La2Y2TeSe3At4 (Cm)

This crystal was built from LaSAt (R-3m; itself a constructed crystal) by replacing 75% of the S by Se in an ordered pattern, then replacing S by Te, then replacing 50% of the La by Y in an ordered pattern.

The geometry is from r2SCAN+D3(BJ) (our DFT code, 620 eV cutoff) under symmetry constraints. Values from the hybrid HSE06+D3(BJ) (our DFT code) follow a separate relaxation.

Computing times, on virtual CPUs of a shared AMD EPYC server
Method | k-points | One run
r2SCAN+D3(BJ) (our DFT code) | 5×3×5 | 3.5 min on 2 CPUs
r2SCAN+D3(BJ)-ATM (our DFT code) | 5×3×5 | 2 min on 2 CPUs
SCAN+rVV10 (VASP) | 5×3×5 | not given
HSE06+D3(BJ) (our DFT code) | 4×2×4 | 2.3 min on 8 CPUs
One run is the wall time to compute the 12-atom cell from scratch, at fixed geometry with those k-points, plus any analysis of its bands, orbitals and charges, which differs between methods. Semilocal runs correct the energies, forces and stresses of HSE06+D3(BJ) (our DFT code) for a coarse k-mesh, and a single run's time leaves them out.

Spin-orbit coupling is left out of the properties listed below, though the crystal holds Te. Spin-orbit coupling splits the 6p bands of At by 2 eV or more, so the gaps, masses and densities of states of a method without it are rough. HSE06+D3(BJ) (our DFT code): In tests on layered crystals, this functional made a layer's own lattice about 1% too small, and put the layers about 3% too close. The HSE06+D3(BJ) k-mesh is coarse, which can put its gap about 0.05 eV off.

Band gap (eV): r2SCAN+D3(BJ) gives 2.15, HSE06+D3(BJ) gives 2.42
Formation energy (eV/atom): r2SCAN+D3(BJ) gives −1.898, HSE06+D3(BJ) gives −1.882
Volume per atom (Å³): r2SCAN+D3(BJ) gives 38.08, HSE06+D3(BJ) gives 35.79

In r2SCAN+D3(BJ) the gap is indirect; the valence edge is mainly At p and Se p; the conduction edge is mainly La d and Y d. The hybrid DD-r2SCANH+SOC in our DFT code has no result, as it needs a permittivity, and no sound one was reached.

At 0 K, r2SCAN+D3(BJ) finds no imaginary vibration at the zone centre. Its r2SCAN+D3(BJ) energy of mixing from La4TeSe3At4 and Y4TeSe3At4 in the Cm structure is +11 meV/atom.

data_La2Y2TeSe3At4
_symmetry_space_group_name_H-M 'Cm'
_symmetry_Int_Tables_number 8
_cell_length_a 22.909
_cell_length_b 4.781
_cell_length_c 8.41
_cell_angle_alpha 90
_cell_angle_beta 97.21
_cell_angle_gamma 90
loop_
_atom_site_label
_atom_site_fract_x
_atom_site_fract_y
_atom_site_fract_z
Te1 0.2984 0 0.1125
Se1 0.7969 0 0.5916
Se2 0.7013 0 0.9042
Se3 0.2003 0 0.3917
Y1 0.164 0 0.0521
La1 0.663 0 0.555
La2 0.84 0 0.9312
Y2 0.3335 0 0.4603
At1 0.0742 0 0.7045
At2 0.5748 0 0.1763
At3 0.9252 0 0.3305
At4 0.4286 0 0.79